Relaxed surfaces of B7Hf2Mg2Hg (P-3m1)

Miller indices refer to the conventional cell with roughly a = 3.1 Å, c = 31.8 Å. A slab's termination, or an adsorbate's site, needn't be the most stable one. Unless it was free, the lattice is the bulk crystal's, which may come from another functional.

A (10-15) slab (70 B, 20 Hf, 10 Hg and 20 Mg atoms), relaxed in r2SCAN with the first 43 atoms held:
120
Lattice="3.1319 0 0 1.566 34.3376 0 0 0 27.4448" pbc="T T F"
Hf 3.132 30.589 11.499
B 1.566 5.699 11.625
B 1.566 28.624 11.639
Hg 3.132 12.846 11.744
Mg 3.132 3.741 11.767
B 1.566 1.746 11.893
B 1.566 20.808 12.215
Mg 3.132 18.813 12.342
Hg 3.132 9.708 12.364
B 1.566 16.855 12.484
B 3.132 28.267 12.469
Hf 1.566 26.302 12.609
B 3.132 1.387 12.723
B 3.132 24.354 12.756
Hf 3.132 33.769 12.866
B 1.566 31.823 13.014
Mg 3.132 6.821 13.091
B 1.566 4.983 13.285
B 3.132 16.499 13.315
Mg 1.566 14.662 13.509
B 1.566 23.997 13.586
Hf 3.132 22.052 13.734
B 3.132 31.466 13.845
B 1.566 20.096 13.877
Hf 1.566 29.518 13.991
B 3.132 4.628 14.116
B 3.132 27.553 14.131
Hg 1.566 11.774 14.236
Mg 1.566 2.67 14.259
B 3.132 0.675 14.385
B 3.132 19.737 14.707
Mg 1.566 17.742 14.833
Hg 1.566 8.637 14.856
B 3.132 15.783 14.975
B 1.566 27.196 14.961
Hf 3.132 25.231 15.101
B 1.566 0.316 15.215
B 1.566 23.283 15.247
Hf 1.566 32.697 15.358
B 3.132 30.752 15.506
Mg 1.566 5.749 15.583
B 3.132 3.912 15.777
B 1.566 15.428 15.807
Mg 3.132 8.39 7.431
Hf 1.566 28.403 7.695
Hf 1.566 1.591 7.844
B 3.132 3.262 7.812
B 1.566 18.663 7.886
B 3.132 26.63 7.86
B 1.566 34.036 8.106
B 3.132 18.493 8.255
B 1.566 7.076 8.533
B 1.566 26.177 8.527
Mg 1.566 16.48 8.555
Hf 3.132 24.206 8.74
B 3.132 33.609 8.77
B 1.566 22.438 9.011
Hf 1.566 31.694 9.03
Mg 1.566 4.73 9.089
Hg 1.566 10.744 9.113
Hg 1.566 13.714 9.05
B 3.132 29.711 9.126
B 3.132 6.754 9.15
B 3.132 2.787 9.444
B 3.132 21.98 9.718
Mg 1.566 20.035 9.797
B 1.566 29.345 9.95
B 3.132 17.82 10.02
B 1.566 2.424 10.249
B 1.566 25.442 10.243
Hf 3.132 27.414 10.151
Hf 3.132 0.492 10.407
B 3.132 32.901 10.509
Mg 1.566 7.996 10.642
B 3.132 6.03 10.832
B 1.566 17.531 10.809
Mg 3.132 15.655 11.044
B 3.132 25.073 11.068
Hf 1.566 23.147 11.288
B 1.566 32.531 11.33
B 3.132 21.175 11.38
Mg 3.132 13.508 16.005
B 3.132 22.915 16.075
Hf 1.566 20.985 16.171
B 3.132 19.048 16.374
Hf 3.132 28.439 16.446
B 1.566 30.41 16.361
B 1.566 3.618 16.578
Mg 3.132 1.568 16.655
B 1.566 26.488 16.654
B 3.132 33.941 16.83
Hg 3.132 10.633 17.112
Mg 3.132 16.679 17.242
B 1.566 18.749 17.192
Hg 3.132 7.635 17.383
B 1.566 14.696 17.476
B 3.132 26.125 17.484
Hf 1.566 24.099 17.618
B 1.566 33.627 17.633
B 3.132 22.155 17.782
Hf 3.132 31.636 17.956
B 1.566 29.683 18.053
Mg 3.132 4.826 18.193
B 3.132 14.397 18.214
B 1.566 2.881 18.373
B 1.566 21.721 18.473
Hf 3.132 19.9 18.693
B 3.132 29.221 18.718
B 3.132 2.564 18.811
Mg 1.566 12.695 18.869
B 1.566 17.979 18.927
Hf 1.566 27.47 18.967
Mg 1.566 0.53 19.246
B 3.132 25.414 19.228
B 1.566 33.053 19.207
B 3.132 17.53 19.466
B 1.566 25.209 19.685
Mg 1.566 15.733 19.774
Hg 1.566 9.945 20.048
Hg 1.566 6.806 20.136

A (01-11) slab (56 B, 16 Hf, 8 Hg and 16 Mg atoms), relaxed in r2SCAN with the first 36 atoms held:
96
Lattice="3.1319 0 0 -1.566 31.6624 0 0 0 25.803" pbc="T T F"
Mg 0 23.191 10.947
B 0 0.31 11.1
B 1.566 10.828 11.103
Mg 0 19.851 11.235
B 1.566 7.313 11.405
B 1.566 28.503 11.398
B 1.566 3.856 11.702
B 1.566 25.047 11.695
Mg 0 12.509 11.866
B 1.566 0.387 12.001
B 1.566 21.531 11.998
Mg 0 9.169 12.153
B 0 28.58 12.299
Hf 0 5.656 12.455
Hg 1.566 14.943 12.564
B 0 25.122 12.596
Hf 0 2.209 12.752
B 1.566 10.981 12.905
B 0 21.611 12.898
Hf 1.566 30.383 13.051
B 1.566 7.47 13.207
Hg 0 17.648 13.239
Hf 1.566 26.935 13.348
B 1.566 4.011 13.504
Mg 1.566 23.423 13.65
B 1.566 0.542 13.802
B 0 11.06 13.805
Mg 1.566 20.083 13.937
B 0 7.545 14.108
B 0 28.736 14.101
B 0 4.089 14.405
B 0 25.279 14.398
Mg 1.566 12.741 14.568
B 0 0.619 14.703
B 0 21.764 14.7
Mg 1.566 9.401 14.855
Hg 0 17.488 7.313
Hf 1.566 29.929 7.719
B 1.566 10.771 7.942
Hf 1.566 26.465 8.034
B 1.566 7.145 8.171
Mg 1.566 19.862 8.341
Mg 1.566 23.028 8.334
B 1.566 3.546 8.389
B 0 10.813 8.356
B 0 31.572 8.443
B 0 7.143 8.648
B 0 28.269 8.687
B 0 3.584 8.905
B 0 24.906 9.017
B 0 0.098 9.231
Mg 1.566 12.661 9.227
B 0 21.362 9.375
Mg 1.566 9.012 9.489
Hg 0 15.006 9.579
B 1.566 28.348 9.578
Hf 1.566 5.415 9.776
B 1.566 24.927 9.9
Hf 1.566 1.885 10.016
B 0 10.83 10.241
B 1.566 21.407 10.192
Hg 1.566 17.511 10.369
Hf 0 30.116 10.385
B 0 7.258 10.529
Hf 0 26.73 10.663
B 0 3.745 10.794
B 1.566 28.847 15.009
Hf 1.566 5.862 15.14
B 1.566 25.334 15.274
Hf 1.566 2.475 15.418
Hg 0 15.081 15.434
B 0 11.185 15.611
B 1.566 21.762 15.562
Hf 0 30.707 15.787
B 0 7.665 15.903
Hf 0 27.177 16.027
B 0 4.244 16.225
Hg 1.566 17.586 16.224
Mg 0 23.58 16.314
B 1.566 11.23 16.428
B 0 0.831 16.572
Mg 0 19.931 16.575
B 1.566 7.686 16.786
B 1.566 29.008 16.898
B 1.566 4.323 17.116
B 1.566 25.449 17.155
B 1.566 1.019 17.36
B 1.566 21.779 17.447
B 0 29.046 17.414
Mg 0 9.564 17.469
Mg 0 12.73 17.462
B 0 25.447 17.632
Hf 0 6.127 17.769
B 0 21.821 17.861
Hf 0 2.662 18.084
Hg 1.566 15.104 18.49

A (10-11) slab (56 B, 16 Hf, 8 Hg and 16 Mg atoms), relaxed in r2SCAN with the first 36 atoms held:
96
Lattice="3.1319 0 0 1.566 31.6624 0 0 0 25.8033" pbc="T T F"
Mg 3.132 8.239 10.948
B 1.566 20.604 11.103
B 3.132 31.12 11.1
Mg 3.132 11.579 11.235
B 1.566 2.927 11.398
B 1.566 24.115 11.405
B 1.566 6.386 11.696
B 1.566 27.574 11.703
Mg 3.132 18.921 11.866
B 1.566 9.897 11.998
B 1.566 31.043 12.001
Mg 3.132 22.261 12.153
B 3.132 2.849 12.299
Hg 1.566 13.859 12.338
Hf 3.132 25.774 12.455
B 3.132 6.306 12.596
Hf 3.132 29.221 12.752
B 3.132 9.821 12.899
B 1.566 20.447 12.905
Hf 1.566 1.047 13.052
B 1.566 23.962 13.207
Hf 1.566 4.495 13.348
Hg 3.132 16.409 13.465
B 1.566 27.419 13.504
Mg 1.566 8.007 13.65
B 3.132 20.372 13.806
B 1.566 30.888 13.802
Mg 1.566 11.347 13.937
B 3.132 2.695 14.101
B 3.132 23.883 14.108
B 3.132 6.153 14.398
B 3.132 27.341 14.405
Mg 1.566 18.689 14.568
B 3.132 9.664 14.7
B 3.132 30.81 14.703
Mg 1.566 22.029 14.856
Hf 1.566 1.503 7.719
Hg 3.132 16.667 7.684
B 1.566 20.679 7.946
Hf 1.566 4.973 8.035
B 1.566 24.283 8.17
Mg 1.566 8.407 8.338
Mg 1.566 11.587 8.385
B 3.132 20.629 8.365
B 1.566 27.888 8.389
B 1.566 31.522 8.444
B 3.132 24.288 8.645
B 3.132 3.165 8.685
B 3.132 27.847 8.905
B 3.132 6.535 9.02
Hg 3.132 13.957 9.235
Mg 1.566 18.777 9.204
B 3.132 31.335 9.232
B 3.132 10.064 9.377
Mg 1.566 22.427 9.499
B 1.566 3.087 9.576
Hf 1.566 26.015 9.774
B 1.566 6.512 9.903
Hf 1.566 29.546 10.016
B 1.566 10.028 10.186
B 3.132 20.6 10.242
Hf 3.132 1.316 10.385
B 3.132 24.175 10.53
Hf 3.132 4.703 10.664
Hg 1.566 16.421 10.706
B 3.132 27.685 10.794
B 1.566 2.583 15.009
Hg 3.132 13.848 15.097
Hf 1.566 25.566 15.139
B 1.566 6.094 15.274
Hf 1.566 28.953 15.418
B 1.566 9.669 15.561
B 3.132 20.24 15.617
Hf 3.132 0.722 15.787
B 3.132 23.756 15.9
Hf 3.132 4.253 16.029
B 3.132 27.182 16.227
Mg 3.132 7.841 16.304
B 1.566 20.204 16.426
Mg 3.132 11.491 16.6
Hg 1.566 16.311 16.568
B 3.132 30.596 16.571
B 1.566 23.733 16.783
B 1.566 2.422 16.899
B 1.566 27.104 17.118
B 1.566 5.98 17.158
B 3.132 2.381 17.414
B 1.566 9.639 17.438
Mg 3.132 18.681 17.418
B 1.566 30.409 17.359
Mg 3.132 21.861 17.466
B 3.132 5.985 17.634
Hf 3.132 25.295 17.768
B 3.132 9.589 17.858
Hg 1.566 13.601 18.119
Hf 3.132 28.765 18.084

A (10-10) slab (56 B, 16 Hf, 8 Hg and 16 Mg atoms), relaxed in r2SCAN with the first 48 atoms held:
96
Lattice="3.1319 0 0 0 31.546 0 0 0 26.7535" pbc="T T F"
B 1.566 0 11.116
B 1.566 3.482 11.116
B 1.566 6.951 11.116
B 1.566 10.479 11.116
Hg 1.566 17.092 11.116
B 1.566 21.069 11.116
B 1.566 24.593 11.116
B 1.566 28.064 11.116
Hf 0 1.75 12.021
Hf 0 5.211 12.021
Mg 0 8.736 12.021
Mg 0 12.088 12.021
Mg 0 19.458 12.021
Mg 0 22.81 12.021
Hf 0 26.335 12.021
Hf 0 29.796 12.021
B 1.566 0 12.925
B 1.566 3.482 12.925
B 1.566 6.953 12.925
B 1.566 10.477 12.925
Hg 1.566 14.454 12.925
B 1.566 21.067 12.925
B 1.566 24.595 12.925
B 1.566 28.064 12.925
B 0 0 13.829
B 0 3.482 13.829
B 0 6.951 13.829
B 0 10.479 13.829
Hg 0 17.092 13.829
B 0 21.069 13.829
B 0 24.593 13.829
B 0 28.064 13.829
Hf 1.566 1.75 14.733
Hf 1.566 5.211 14.733
Mg 1.566 8.736 14.733
Mg 1.566 12.088 14.733
Mg 1.566 19.458 14.733
Mg 1.566 22.81 14.733
Hf 1.566 26.335 14.733
Hf 1.566 29.796 14.733
B 0 0 15.637
B 0 3.482 15.637
B 0 6.953 15.637
B 0 10.477 15.637
Hg 0 14.454 15.637
B 0 21.067 15.637
B 0 24.595 15.637
B 0 28.064 15.637
B 1.566 0.047 7.797
B 1.566 27.993 7.794
B 1.566 6.979 7.872
B 1.566 10.648 7.955
Hg 0 17.364 8.103
B 0 0.067 8.32
B 0 6.902 8.324
B 0 27.977 8.31
B 0 10.653 8.37
Mg 1.566 19.682 9.138
Mg 1.566 8.774 9.341
Hf 1.566 29.792 9.28
Hf 1.566 1.76 9.364
Hf 1.566 5.174 9.383
Mg 1.566 12.422 9.396
Mg 1.566 22.825 9.401
Hf 1.566 26.254 9.354
Hg 0 14.735 9.89
B 0 0.012 10.203
B 0 3.467 10.225
B 0 6.937 10.236
B 0 28.039 10.202
B 0 10.536 10.259
B 0 21.099 10.295
B 0 24.621 10.252
B 1.566 6.913 16.508
B 1.566 10.446 16.458
B 1.566 21.011 16.495
B 1.566 24.619 16.522
B 1.566 28.109 16.538
B 1.566 31.525 16.545
B 1.566 3.479 16.552
Hg 1.566 16.812 16.867
Hf 0 1.742 17.411
Hf 0 5.252 17.406
Mg 0 8.711 17.351
Mg 0 19.125 17.36
Mg 0 22.776 17.409
Hf 0 26.403 17.383
Hf 0 29.803 17.355
Mg 0 11.855 17.62
B 1.566 3.481 18.429
B 1.566 20.897 18.384
B 1.566 24.644 18.422
Hg 1.566 14.182 18.648
B 0 20.903 18.799
B 0 3.497 18.943
B 0 24.571 18.874
